Relaxed structures from a DFT study of the reaction Cu(acac)2* → Cu(acac)* + acac* on Al-terminated θ-CuAl2(001) precovered with 1.1 acac per nm²

They can include metastable forms and reference structures, such as a clean host or a free molecule. Learned potentials proposed many of the starting structures, and made any amorphous part.

A slab (Al80C10Cu30H14O4), relaxed in rev-vdW-DF2 with the first 60 atoms held:
138
Lattice="13.5152 0 0 0 13.5152 0 0 0 25" pbc="T T F"
Al 2.275 0.068 6
Al 5.474 0.428 6
Al 13.447 2.275 6
Al 3.131 2.635 6
Al 7.681 2.771 6
Al 10.88 3.131 6
Al 5.338 4.978 6
Al 8.537 5.338 6
Al 13.087 5.474 6
Al 2.771 5.834 6
Al 10.744 7.681 6
Al 0.428 8.041 6
Al 4.978 8.177 6
Al 8.177 8.537 6
Al 2.635 10.384 6
Al 5.834 10.744 6
Al 10.384 10.88 6
Al 0.068 11.24 6
Al 8.041 13.087 6
Al 11.24 13.447 6
Cu 0 0 7.218
Cu 9.461 1.352 7.218
Cu 5.406 2.703 7.218
Cu 1.352 4.055 7.218
Cu 10.812 5.406 7.218
Cu 6.758 6.758 7.218
Cu 2.703 8.109 7.218
Cu 12.164 9.461 7.218
Cu 8.109 10.812 7.218
Cu 4.055 12.164 7.218
Al 3.987 0.924 8.435
Al 7.186 1.284 8.435
Al 11.736 1.419 8.435
Al 1.419 1.779 8.435
Al 9.393 3.627 8.435
Al 12.591 3.987 8.435
Al 3.627 4.122 8.435
Al 6.826 4.482 8.435
Al 1.284 6.33 8.435
Al 4.482 6.69 8.435
Al 9.033 6.826 8.435
Al 12.232 7.186 8.435
Al 6.69 9.033 8.435
Al 9.889 9.393 8.435
Al 0.924 9.529 8.435
Al 4.122 9.889 8.435
Al 12.096 11.736 8.435
Al 1.779 12.096 8.435
Al 6.33 12.232 8.435
Al 9.529 12.591 8.435
Cu 0 0 9.653
Cu 9.461 1.352 9.653
Cu 5.406 2.703 9.653
Cu 1.352 4.055 9.653
Cu 10.812 5.406 9.653
Cu 6.758 6.758 9.653
Cu 2.703 8.109 9.653
Cu 12.164 9.461 9.653
Cu 8.109 10.812 9.653
Cu 4.055 12.164 9.653
Al 2.272 0.098 10.783
Al 5.466 0.425 10.838
Al 3.113 2.625 10.818
Al 7.689 2.755 10.832
Al 10.916 3.137 10.781
Al 5.309 4.997 10.819
Al 8.54 5.292 10.754
Al 2.772 5.84 10.773
Al 10.647 7.702 10.776
Al 0.447 7.994 10.814
Al 2.646 10.388 10.831
Al 5.828 10.696 10.772
Al 10.408 10.945 10.755
Al 0.096 11.254 10.814
Al 8.012 13.078 10.817
Al 13.464 2.312 10.904
Al 13.097 5.44 10.876
Al 4.991 8.152 10.921
Al 8.094 8.541 10.936
Al 11.253 13.486 10.851
Cu 9.428 1.329 12.131
Cu 5.407 2.689 12.136
Cu 1.372 4.07 12.08
Cu 10.854 5.441 12.127
Cu 6.765 6.716 12.082
Cu 12.188 9.444 12.141
Cu 8.095 10.769 12.123
Cu 4.037 12.2 12.1
Cu 13.502 0.085 12.166
Cu 2.732 8.12 12.191
Al 12.408 7.165 12.947
Al 3.8 0.979 13.038
Al 3.694 4.243 13.018
Al 6.955 4.412 13.039
Al 9.911 9.367 13.003
Al 4.303 9.956 13.032
Al 7.129 1.149 13.09
Al 11.699 1.628 13.052
Al 9.483 3.613 13.127
Al 0.994 9.703 13.051
Al 12.082 11.757 13.098
Al 1.778 12.204 13.136
Al 6.304 12.152 13.119
Al 9.578 12.528 13.065
Al 8.966 6.609 13.15
Al 1.683 6.185 13.313
Al 4.552 6.739 13.342
Al 1.326 1.883 13.377
Al 12.665 4.067 13.408
Al 6.654 8.855 13.563
O 0.107 6.579 14.241
O 9.332 8.084 14.244
O 5.461 7.474 14.806
O 0.809 2.59 14.967
C 13.185 5.285 14.989
C 8.058 8.492 15.023
H 11.217 6.145 15.411
H 8.865 10.488 15.407
C 1.364 3.552 15.716
C 0.885 4.829 15.72
C 6.309 6.86 15.678
H 5.359 4.941 15.804
C 7.592 7.294 15.773
H 3.34 2.74 15.893
C 12.087 5.724 15.944
C 8.493 9.606 15.959
H 1.335 5.536 16.431
C 2.536 3.123 16.547
H 11.736 4.851 16.518
C 5.725 5.739 16.474
H 8.251 6.833 16.52
H 9.288 9.265 16.647
H 7.634 9.936 16.563
H 12.457 6.482 16.657
H 4.855 6.095 17.05
H 2.244 2.291 17.207
H 2.929 3.947 17.156
H 6.466 5.313 17.163
